Relaxed point defects in Sr2MnNbO6 (I4/m)

Each is one defect in a periodic cell, named by the atoms that it adds and removes. Nearby atoms may have rearranged, and its site needn't be the most stable one. Unless it was free, the lattice is the bulk crystal's, which may come from another functional.

One O vacancy (Mn8Nb8O47Sr16, net moment 0.3 μB), relaxed in r2SCAN:
79
Lattice="0 -10.9022 0 -5.4511 5.4511 8.3914 -21.8045 0 16.7828" pbc="T T T"
Sr -2.711 -5.441 2.089
Sr -2.695 -0.002 2.083
O -3.854 1.168 4.14
Mn -2.731 -8.178 4.174
O -4.274 -7.041 4.2
O -3.855 -4.282 4.174
Mn -2.724 -2.737 4.159
O -4.271 -1.613 4.215
O -5.483 -5.443 6.133
O -5.405 -0.012 6.166
Sr -8.146 -5.453 6.308
Sr -5.511 -2.753 6.275
Sr -8.162 0.011 6.302
Sr -5.469 2.739 6.32
O -8.155 -8.158 6.402
O -8.132 -2.731 6.411
O -9.82 -9.197 8.391
Nb -8.192 -8.157 8.391
O -9.216 -6.51 8.391
Mn -10.858 -5.445 8.391
Mn -5.452 -5.446 8.391
O -7 -4.322 8.391
O -9.843 -3.753 8.391
Nb -8.2 -2.701 8.391
O -6.491 -1.567 8.391
O -9.2 -1.05 8.391
Mn -10.902 -0.007 8.391
Mn -5.489 0.033 8.391
O -7.043 1.105 8.391
O -6.536 3.892 8.391
O -8.132 -2.731 10.372
O -8.155 2.744 10.381
Sr -13.629 -10.793 10.55
Sr -10.909 -8.155 10.477
Sr -10.896 -2.717 10.541
Sr -13.696 -5.535 10.579
O -10.967 -5.435 10.595
O -10.898 0.001 10.585
O -12.508 -1.188 12.514
O -12.086 1.593 12.539
O -15.176 -7.041 12.583
O -12.498 -6.633 12.603
Nb -16.361 -5.451 12.621
Nb -10.905 -5.449 12.589
O -14.757 -4.282 12.609
O -12.07 -3.862 12.648
Mn -13.626 -2.737 12.624
O -15.174 -1.613 12.568
Nb -10.909 0 12.553
O -14.757 1.168 12.643
Mn -13.633 2.724 12.608
Sr -16.347 -8.168 14.633
O -16.349 -5.45 14.59
O -16.418 0.016 14.579
Sr -16.36 -2.703 14.697
O -19.126 -2.74 14.796
O -18.919 -8.465 14.912
O -20.651 -9.346 16.783
Nb -19.16 -8.037 16.783
O -20.179 -6.49 16.783
O -18.022 -4.342 16.783
O -20.761 -3.861 16.783
Nb -19.099 -2.726 16.783
O -17.563 -1.517 16.783
O -20.258 -1.092 16.783
O -17.429 3.695 16.783
O -18.919 2.437 18.654
O -19.126 -2.74 18.769
Sr -21.864 -8.204 18.899
Sr -21.822 -2.712 18.854
O -21.758 -5.463 19.008
O -21.836 0.008 19.042
O -22.972 -3.862 20.918
O -23.4 -6.633 20.963
Nb -21.807 -5.449 20.977
O -22.989 1.593 21.027
O -23.41 -1.188 21.051
Sr -24.599 -5.535 22.987
Sr -24.531 0.11 23.016
